Relaxed structures from a DFT study of these cases:
- MoO2Cl2 adsorbed on a full inhibitor layer of hexafluoroacetylacetone (enol) (bound by Hhfac → C5HO2F6* + ½ H2; 2.8 per nm²) on bare TiN(100)
- the reaction MoO2Cl2 → MoO2Cl* + Cl* at a full inhibitor layer of hexafluoroacetylacetone (enol) (bound by Hhfac → C5HO2F6* + ½ H2; 2.8 per nm²) on bare TiN(100)
- the reaction [C5HF6O2]* + MoO2Cl2 → Cl* + [C5HF6O2]MoO2Cl* at a full inhibitor layer of hexafluoroacetylacetone (enol) (bound by Hhfac → C5HO2F6* + ½ H2; 2.8 per nm²) on bare TiN(100)
- MoO2Cl2 adsorbed on a full inhibitor layer of hexafluoroacetylacetone (enol) (bound by Hhfac → C5HO2F6* + ½ H2; 2.8 per nm²), less one molecule per cell, on bare TiN(100)
- the reaction MoO2Cl2 → MoO2Cl* + Cl* at a full inhibitor layer of hexafluoroacetylacetone (enol) (bound by Hhfac → C5HO2F6* + ½ H2; 2.8 per nm²), less one molecule per cell, on bare TiN(100)
- the reaction [C5HF6O2]* + MoO2Cl2 → Cl* + [C5HF6O2]MoO2Cl* at a full inhibitor layer of hexafluoroacetylacetone (enol) (bound by Hhfac → C5HO2F6* + ½ H2; 2.8 per nm²), less one molecule per cell, on bare TiN(100)

They can include metastable forms and reference structures, such as a clean host or a free molecule. Learned potentials proposed many of the starting structures, and made any amorphous part.

A slab (C20Cl2F24H4MoN80O10Ti80, net moment 0.4 μB), relaxed in r2SCAN+rVV10 with the first 80 atoms held:
221
Lattice="13.3585 0 0 0 13.3585 0 0 0 25" pbc="T T F"
N 0 0 6
N 6.679 0 6
Ti 4.676 0.668 6
Ti 11.355 0.668 6
N 2.672 1.336 6
N 9.351 1.336 6
Ti 0.668 2.004 6
Ti 7.347 2.004 6
N 5.343 2.672 6
N 12.023 2.672 6
Ti 3.34 3.34 6
Ti 10.019 3.34 6
N 1.336 4.008 6
N 8.015 4.008 6
Ti 6.011 4.676 6
Ti 12.691 4.676 6
N 4.008 5.343 6
N 10.687 5.343 6
Ti 2.004 6.011 6
Ti 8.683 6.011 6
N 0 6.679 6
N 6.679 6.679 6
Ti 4.676 7.347 6
Ti 11.355 7.347 6
N 2.672 8.015 6
N 9.351 8.015 6
Ti 0.668 8.683 6
Ti 7.347 8.683 6
N 5.343 9.351 6
N 12.023 9.351 6
Ti 3.34 10.019 6
Ti 10.019 10.019 6
N 1.336 10.687 6
N 8.015 10.687 6
Ti 6.011 11.355 6
Ti 12.691 11.355 6
N 4.008 12.023 6
N 10.687 12.023 6
Ti 2.004 12.691 6
Ti 8.683 12.691 6
Ti 0 0 8.112
Ti 6.679 0 8.112
N 4.676 0.668 8.112
N 11.355 0.668 8.112
Ti 2.672 1.336 8.112
Ti 9.351 1.336 8.112
N 0.668 2.004 8.112
N 7.347 2.004 8.112
Ti 5.343 2.672 8.112
Ti 12.023 2.672 8.112
N 3.34 3.34 8.112
N 10.019 3.34 8.112
Ti 1.336 4.008 8.112
Ti 8.015 4.008 8.112
N 6.011 4.676 8.112
N 12.691 4.676 8.112
Ti 4.008 5.343 8.112
Ti 10.687 5.343 8.112
N 2.004 6.011 8.112
N 8.683 6.011 8.112
Ti 0 6.679 8.112
Ti 6.679 6.679 8.112
N 4.676 7.347 8.112
N 11.355 7.347 8.112
Ti 2.672 8.015 8.112
Ti 9.351 8.015 8.112
N 0.668 8.683 8.112
N 7.347 8.683 8.112
Ti 5.343 9.351 8.112
Ti 12.023 9.351 8.112
N 3.34 10.019 8.112
N 10.019 10.019 8.112
Ti 1.336 10.687 8.112
Ti 8.015 10.687 8.112
N 6.011 11.355 8.112
N 12.691 11.355 8.112
Ti 4.008 12.023 8.112
Ti 10.687 12.023 8.112
N 2.004 12.691 8.112
N 8.683 12.691 8.112
N -0.001 0.006 10.24
Ti 4.668 0.631 10.225
Ti 11.333 0.685 10.209
N 9.349 1.329 10.25
Ti 0.693 2.021 10.234
Ti 7.366 1.994 10.208
N 5.345 2.662 10.227
N 12.019 2.67 10.242
Ti 3.326 3.343 10.236
Ti 9.993 3.332 10.215
Ti 6.013 4.68 10.204
Ti 12.688 4.661 10.205
N 10.686 5.342 10.238
Ti 2.028 5.998 10.241
Ti 8.68 6.004 10.212
N 0.001 6.687 10.242
N 6.674 6.69 10.244
Ti 4.646 7.362 10.24
Ti 11.333 7.369 10.209
N 9.344 8.013 10.245
Ti 0.713 8.695 10.226
Ti 7.353 8.708 10.232
N 12.023 9.353 10.235
Ti 9.982 10.015 10.222
Ti 12.707 11.343 10.208
N 10.681 12.023 10.243
Ti 2.022 12.685 10.226
Ti 8.65 12.685 10.231
N 2.676 1.326 10.261
N 1.336 4.012 10.27
N 8.015 4.008 10.251
N 4.021 5.35 10.263
N 2.674 8.018 10.278
N 5.341 9.353 10.279
Ti 3.339 10.029 10.252
N 1.34 10.692 10.265
N 8.007 10.69 10.283
Ti 6.017 11.347 10.262
N 4.013 12.012 10.275
N 6.674 13.351 10.265
Ti 13.35 0 12.221
Ti 5.429 2.637 12.194
N 6.037 4.67 12.249
Ti 10.675 5.353 12.225
Ti 6.699 6.669 12.228
Ti 13.337 6.694 12.219
Ti 12.015 9.357 12.214
Ti 10.693 12.036 12.223
N 4.68 0.668 12.252
N 11.364 0.652 12.311
N 0.634 1.985 12.335
N 7.355 1.996 12.257
Ti 12.003 2.658 12.267
N 3.375 3.33 12.301
N 10.026 3.374 12.294
N 12.65 4.696 12.303
N 1.983 6.038 12.313
N 8.676 6.001 12.308
N 11.377 7.345 12.324
N 0.643 8.68 12.336
N 7.35 8.67 12.309
N 3.322 10.015 12.307
N 10.047 10.019 12.317
N 6.022 11.368 12.333
N 12.661 11.366 12.301
N 1.981 12.717 12.335
N 8.686 12.682 12.331
Ti 9.336 1.343 12.397
Ti 1.279 4.037 12.412
N 4.685 7.324 12.355
Ti 9.349 7.994 12.379
Ti 5.348 9.344 12.44
Ti 1.321 10.699 12.416
Ti 2.649 1.309 12.475
Ti 8.018 4.01 12.467
Ti 4.035 5.387 12.457
Ti 2.651 8.029 12.466
Ti 8.046 10.664 12.497
Ti 3.995 12.016 12.461
Ti 6.674 13.343 12.5
O 9.459 1.603 14.275
O 3.087 1.67 14.348
Mo 2.977 3.493 14.272
O 4.236 4.816 14.32
O 9.416 7.847 14.301
O 7.812 3.897 14.367
O 5.34 9.417 14.353
O 1.118 10.68 14.362
O 3.916 11.943 14.388
O 2.554 7.95 14.49
O 8.31 10.561 14.46
F 12.037 2.594 14.559
Cl 6.51 0.367 14.732
Cl 0.932 4.312 14.966
F 11.88 11.162 15.159
C 9.878 2.171 15.338
F 11.122 6.188 15.376
C 0.642 10.166 15.423
F 11.705 0.651 15.473
C 9.776 8.138 15.477
C 11.328 1.915 15.6
C 8.022 3.687 15.615
C 1.978 8.061 15.61
C 5.329 9.644 15.597
C 8.888 10.439 15.59
C 3.997 11.716 15.63
F 6.957 7.95 15.666
F 9.242 12.75 15.789
C 1.023 8.99 16.037
F 2.177 13.187 15.952
C 9.132 3.03 16.132
C 9.571 9.345 16.119
C 12.874 10.966 16.077
F 6.521 5.426 16.152
C 10.429 6.983 16.23
C 4.675 10.674 16.255
F 3.191 6.137 16.364
C 6.087 8.616 16.436
F 5.867 3.394 16.502
C 6.939 4.218 16.532
C 8.819 11.681 16.481
F 13.265 12.168 16.486
C 3.279 12.721 16.539
F 11.802 2.409 16.727
C 2.3 7.048 16.726
F 4.063 0.403 16.849
F 9.504 6.204 16.818
F 7.574 11.919 16.906
F 5.256 7.722 16.984
H 0.575 8.787 16.999
F 1.172 6.408 17.11
H 9.955 9.448 17.121
F 12.326 10.338 17.122
H 9.418 3.201 17.16
F 11.279 7.393 17.177
H 4.709 10.675 17.335
F 6.768 9.188 17.444
F 9.601 11.583 17.57
F 2.907 12.145 17.701
F 7.351 4.295 17.805
F 2.757 7.683 17.82
